Relaxed structures from a DFT study of CH3C(CH2)CH3 adsorbed on Al-terminated θ-CuAl2(001)

They can include metastable forms and reference structures, such as a clean host or a free molecule. Learned potentials proposed many of the starting structures, and made any amorphous part.

A slab (Al64C4Cu24H8), relaxed in rev-vdW-DF2 with the first 48 atoms held:
100
Lattice="12.0884 0 0 0 12.0884 0 0 0 25" pbc="T T F"
Al 3.979 0.957 6
Al 10.023 0.957 6
Al 0.957 2.065 6
Al 7.001 2.065 6
Al 5.088 3.979 6
Al 11.132 3.979 6
Al 2.065 5.088 6
Al 8.11 5.088 6
Al 3.979 7.001 6
Al 10.023 7.001 6
Al 0.957 8.11 6
Al 7.001 8.11 6
Al 5.088 10.023 6
Al 11.132 10.023 6
Al 2.065 11.132 6
Al 8.11 11.132 6
Cu 0 0 7.218
Cu 6.044 0 7.218
Cu 3.022 3.022 7.218
Cu 9.066 3.022 7.218
Cu 0 6.044 7.218
Cu 6.044 6.044 7.218
Cu 3.022 9.066 7.218
Cu 9.066 9.066 7.218
Al 2.065 0.957 8.435
Al 8.11 0.957 8.435
Al 5.088 2.065 8.435
Al 11.132 2.065 8.435
Al 0.957 3.979 8.435
Al 7.001 3.979 8.435
Al 3.979 5.088 8.435
Al 10.023 5.088 8.435
Al 2.065 7.001 8.435
Al 8.11 7.001 8.435
Al 5.088 8.11 8.435
Al 11.132 8.11 8.435
Al 0.957 10.023 8.435
Al 7.001 10.023 8.435
Al 3.979 11.132 8.435
Al 10.023 11.132 8.435
Cu 0 0 9.653
Cu 6.044 0 9.653
Cu 3.022 3.022 9.653
Cu 9.066 3.022 9.653
Cu 0 6.044 9.653
Cu 6.044 6.044 9.653
Cu 3.022 9.066 9.653
Cu 9.066 9.066 9.653
Al 3.971 0.938 10.806
Al 7.035 2.031 10.831
Al 0.957 2.084 10.812
Al 5.129 3.938 10.812
Al 11.148 3.98 10.813
Al 2.077 5.101 10.812
Al 8.127 5.095 10.804
Al 3.961 6.986 10.807
Al 10.004 6.994 10.804
Al 6.981 8.109 10.81
Al 0.914 8.151 10.816
Al 5.085 10.008 10.816
Al 11.1 10.053 10.827
Al 2.068 11.15 10.812
Al 9.993 0.93 10.885
Al 8.134 11.155 10.893
Cu 12.074 0.028 12.132
Cu 3.044 3.024 12.117
Cu 9.086 3.007 12.127
Cu 6.045 6.024 12.117
Cu 12.083 6.073 12.12
Cu 2.992 9.073 12.119
Cu 9.04 9.074 12.113
Cu 6.064 12.068 12.137
Al 11.256 2.193 13.041
Al 6.864 9.886 13.044
Al 2.099 0.946 13.111
Al 5.101 2.083 13.091
Al 1 4.028 13.139
Al 6.988 3.97 13.094
Al 3.949 5.119 13.09
Al 9.998 5.127 13.102
Al 2.095 6.972 13.087
Al 8.127 6.971 13.107
Al 5.024 8.054 13.143
Al 11.132 8.146 13.095
Al 0.919 10.016 13.101
Al 3.936 11.159 13.103
Al 10.201 10.971 13.295
Al 7.83 1.244 13.394
C 9.337 11.416 15.061
C 8.487 0.615 15.223
H 8.7 10.526 15.232
H 10.268 1.912 15.323
H 6.6 11.666 15.681
H 10.116 11.379 15.849
C 9.331 1.709 15.878
H 8.793 2.668 15.964
C 7.269 0.338 16.118
H 6.671 1.249 16.289
H 9.637 1.393 16.895
H 7.6 12.048 17.105

A slab (Al64C4Cu24H8), relaxed in rev-vdW-DF2 with the first 48 atoms held:
100
Lattice="12.0884 0 0 0 12.0884 0 0 0 25" pbc="T T F"
Al 3.979 0.957 6
Al 10.023 0.957 6
Al 0.957 2.065 6
Al 7.001 2.065 6
Al 5.088 3.979 6
Al 11.132 3.979 6
Al 2.065 5.088 6
Al 8.11 5.088 6
Al 3.979 7.001 6
Al 10.023 7.001 6
Al 0.957 8.11 6
Al 7.001 8.11 6
Al 5.088 10.023 6
Al 11.132 10.023 6
Al 2.065 11.132 6
Al 8.11 11.132 6
Cu 0 0 7.218
Cu 6.044 0 7.218
Cu 3.022 3.022 7.218
Cu 9.066 3.022 7.218
Cu 0 6.044 7.218
Cu 6.044 6.044 7.218
Cu 3.022 9.066 7.218
Cu 9.066 9.066 7.218
Al 2.065 0.957 8.435
Al 8.11 0.957 8.435
Al 5.088 2.065 8.435
Al 11.132 2.065 8.435
Al 0.957 3.979 8.435
Al 7.001 3.979 8.435
Al 3.979 5.088 8.435
Al 10.023 5.088 8.435
Al 2.065 7.001 8.435
Al 8.11 7.001 8.435
Al 5.088 8.11 8.435
Al 11.132 8.11 8.435
Al 0.957 10.023 8.435
Al 7.001 10.023 8.435
Al 3.979 11.132 8.435
Al 10.023 11.132 8.435
Cu 0 0 9.653
Cu 6.044 0 9.653
Cu 3.022 3.022 9.653
Cu 9.066 3.022 9.653
Cu 0 6.044 9.653
Cu 6.044 6.044 9.653
Cu 3.022 9.066 9.653
Cu 9.066 9.066 9.653
Al 11.18 3.958 10.745
Al 3.95 0.952 10.782
Al 10.021 0.95 10.824
Al 6.987 2.055 10.81
Al 5.108 3.952 10.792
Al 8.133 5.09 10.819
Al 3.951 6.986 10.791
Al 10.034 6.98 10.831
Al 0.956 8.126 10.814
Al 6.99 8.122 10.819
Al 11.153 10.025 10.812
Al 8.118 11.137 10.81
Al 2.062 11.157 10.78
Al 1.003 2.071 10.895
Al 2.043 5.066 10.857
Al 5.077 10.024 10.856
Cu 3.02 3.035 12.113
Cu 9.042 3 12.115
Cu 6.075 6.036 12.12
Cu 9.084 9.048 12.129
Cu 3.022 9.11 12.135
Cu 6.006 12.061 12.131
Cu 0.022 0.065 12.153
Cu 0.035 6.029 12.152
Al 11.246 2.295 12.963
Al 3.981 5.141 13.04
Al 3.724 11.373 13.034
Al 8.116 0.89 13.098
Al 5.061 2.047 13.112
Al 6.936 3.902 13.084
Al 10.08 5.027 13.125
Al 8.216 6.901 13.078
Al 2.124 7.007 13.089
Al 5.106 8.116 13.106
Al 11.218 8.179 13.084
Al 6.973 9.964 13.099
Al 0.959 10.085 13.134
Al 10.008 11.157 13.102
Al 1.176 4.168 13.504
Al 1.916 1.23 13.574
C 1.48 2.03 15.396
C 1.44 3.576 15.469
H 3.632 3.751 15.494
H 0.505 1.601 15.69
H 11.386 3.713 15.932
H 2.224 1.63 16.112
C 2.749 4.102 16.06
H 2.781 5.203 16.094
C 0.267 4.071 16.32
H 0.227 5.173 16.361
H 2.872 3.729 17.097
H 0.358 3.7 17.36

A slab (Al64C4Cu24H8), relaxed in rev-vdW-DF2 with the first 48 atoms held:
100
Lattice="12.0884 0 0 0 12.0884 0 0 0 25" pbc="T T F"
Al 3.979 0.957 6
Al 10.023 0.957 6
Al 0.957 2.065 6
Al 7.001 2.065 6
Al 5.088 3.979 6
Al 11.132 3.979 6
Al 2.065 5.088 6
Al 8.11 5.088 6
Al 3.979 7.001 6
Al 10.023 7.001 6
Al 0.957 8.11 6
Al 7.001 8.11 6
Al 5.088 10.023 6
Al 11.132 10.023 6
Al 2.065 11.132 6
Al 8.11 11.132 6
Cu 0 0 7.218
Cu 6.044 0 7.218
Cu 3.022 3.022 7.218
Cu 9.066 3.022 7.218
Cu 0 6.044 7.218
Cu 6.044 6.044 7.218
Cu 3.022 9.066 7.218
Cu 9.066 9.066 7.218
Al 2.065 0.957 8.435
Al 8.11 0.957 8.435
Al 5.088 2.065 8.435
Al 11.132 2.065 8.435
Al 0.957 3.979 8.435
Al 7.001 3.979 8.435
Al 3.979 5.088 8.435
Al 10.023 5.088 8.435
Al 2.065 7.001 8.435
Al 8.11 7.001 8.435
Al 5.088 8.11 8.435
Al 11.132 8.11 8.435
Al 0.957 10.023 8.435
Al 7.001 10.023 8.435
Al 3.979 11.132 8.435
Al 10.023 11.132 8.435
Cu 0 0 9.653
Cu 6.044 0 9.653
Cu 3.022 3.022 9.653
Cu 9.066 3.022 9.653
Cu 0 6.044 9.653
Cu 6.044 6.044 9.653
Cu 3.022 9.066 9.653
Cu 9.066 9.066 9.653
Al 3.974 0.934 10.823
Al 9.997 0.93 10.809
Al 0.955 2.078 10.819
Al 6.963 2.108 10.761
Al 5.085 3.992 10.823
Al 11.144 3.977 10.819
Al 2.085 5.107 10.806
Al 8.114 5.103 10.824
Al 10 6.996 10.822
Al 0.97 8.107 10.823
Al 6.993 8.131 10.81
Al 5.109 10.015 10.81
Al 11.174 9.985 10.761
Al 2.081 11.137 10.824
Al 3.99 7.012 10.854
Al 8.073 11.095 10.894
Cu 0.003 0.015 12.132
Cu 3.033 3.01 12.119
Cu 9.081 3.025 12.132
Cu 6.032 6.055 12.13
Cu 12.077 6.055 12.119
Cu 3.033 9.054 12.13
Cu 9.051 9.081 12.126
Cu 6.059 12.074 12.125
Al 8.13 0.961 12.99
Al 11.244 2.178 13.05
Al 10.026 11.153 12.99
Al 2.138 0.895 13.094
Al 5.134 2.095 13.089
Al 0.999 4.021 13.136
Al 6.982 3.96 13.109
Al 3.941 5.107 13.113
Al 9.962 5.159 13.095
Al 2.086 6.962 13.112
Al 8.099 7.01 13.125
Al 5.225 8.247 13.076
Al 11.16 8.156 13.089
Al 0.938 10.003 13.109
Al 3.989 11.12 13.125
Al 7.075 10.1 13.438
C 8.892 11.916 14.724
H 8.697 0.834 15.17
C 7.847 10.872 15.181
H 9.895 11.724 15.177
H 6.251 0.272 15.468
H 9.332 9.274 15.467
C 8.515 9.774 16.014
C 6.747 11.539 16.013
H 7.791 8.995 16.305
H 5.966 10.816 16.298
H 8.945 10.193 16.946
H 7.163 11.964 16.948

A slab (Al64C4Cu24H8), relaxed in rev-vdW-DF2 with the first 48 atoms held:
100
Lattice="12.0884 0 0 0 12.0884 0 0 0 25" pbc="T T F"
Al 3.979 0.957 6
Al 10.023 0.957 6
Al 0.957 2.065 6
Al 7.001 2.065 6
Al 5.088 3.979 6
Al 11.132 3.979 6
Al 2.065 5.088 6
Al 8.11 5.088 6
Al 3.979 7.001 6
Al 10.023 7.001 6
Al 0.957 8.11 6
Al 7.001 8.11 6
Al 5.088 10.023 6
Al 11.132 10.023 6
Al 2.065 11.132 6
Al 8.11 11.132 6
Cu 0 0 7.218
Cu 6.044 0 7.218
Cu 3.022 3.022 7.218
Cu 9.066 3.022 7.218
Cu 0 6.044 7.218
Cu 6.044 6.044 7.218
Cu 3.022 9.066 7.218
Cu 9.066 9.066 7.218
Al 2.065 0.957 8.435
Al 8.11 0.957 8.435
Al 5.088 2.065 8.435
Al 11.132 2.065 8.435
Al 0.957 3.979 8.435
Al 7.001 3.979 8.435
Al 3.979 5.088 8.435
Al 10.023 5.088 8.435
Al 2.065 7.001 8.435
Al 8.11 7.001 8.435
Al 5.088 8.11 8.435
Al 11.132 8.11 8.435
Al 0.957 10.023 8.435
Al 7.001 10.023 8.435
Al 3.979 11.132 8.435
Al 10.023 11.132 8.435
Cu 0 0 9.653
Cu 6.044 0 9.653
Cu 3.022 3.022 9.653
Cu 9.066 3.022 9.653
Cu 0 6.044 9.653
Cu 6.044 6.044 9.653
Cu 3.022 9.066 9.653
Cu 9.066 9.066 9.653
Al 10.018 0.95 10.821
Al 3.944 0.954 10.785
Al 6.987 2.059 10.81
Al 5.106 3.959 10.792
Al 11.178 3.958 10.75
Al 8.138 5.093 10.815
Al 3.954 6.983 10.796
Al 10.036 6.981 10.832
Al 0.959 8.124 10.819
Al 6.989 8.126 10.818
Al 11.154 10.023 10.812
Al 8.116 11.138 10.809
Al 2.059 11.156 10.778
Al 0.998 2.071 10.883
Al 2.048 5.067 10.866
Al 5.074 10.029 10.86
Cu 3.015 3.035 12.11
Cu 9.043 2.999 12.115
Cu 6.077 6.043 12.115
Cu 9.082 9.047 12.129
Cu 3.025 9.104 12.136
Cu 5.997 12.071 12.136
Cu 0.014 0.058 12.15
Cu 0.037 6.037 12.153
Al 11.237 2.275 12.96
Al 3.706 11.377 13.033
Al 8.113 0.892 13.097
Al 5.074 2.079 13.096
Al 6.95 3.923 13.088
Al 10.083 5.025 13.131
Al 4.003 5.118 13.072
Al 8.218 6.9 13.075
Al 2.144 6.991 13.09
Al 5.115 8.122 13.103
Al 11.221 8.188 13.084
Al 6.976 9.976 13.103
Al 0.967 10.088 13.139
Al 10.001 11.154 13.101
Al 1.126 4.157 13.478
Al 1.883 1.249 13.564
C 1.5 3.594 15.388
C 1.655 2.056 15.467
H 11.579 1.702 15.652
H 2.428 4.098 15.709
H 3.831 2.11 15.79
C 0.439 1.421 16.147
H 0.693 3.951 16.055
H 0.491 0.319 16.156
H 3.062 0.593 16.323
C 2.921 1.685 16.251
H 0.364 1.763 17.198
H 2.865 2.088 17.281
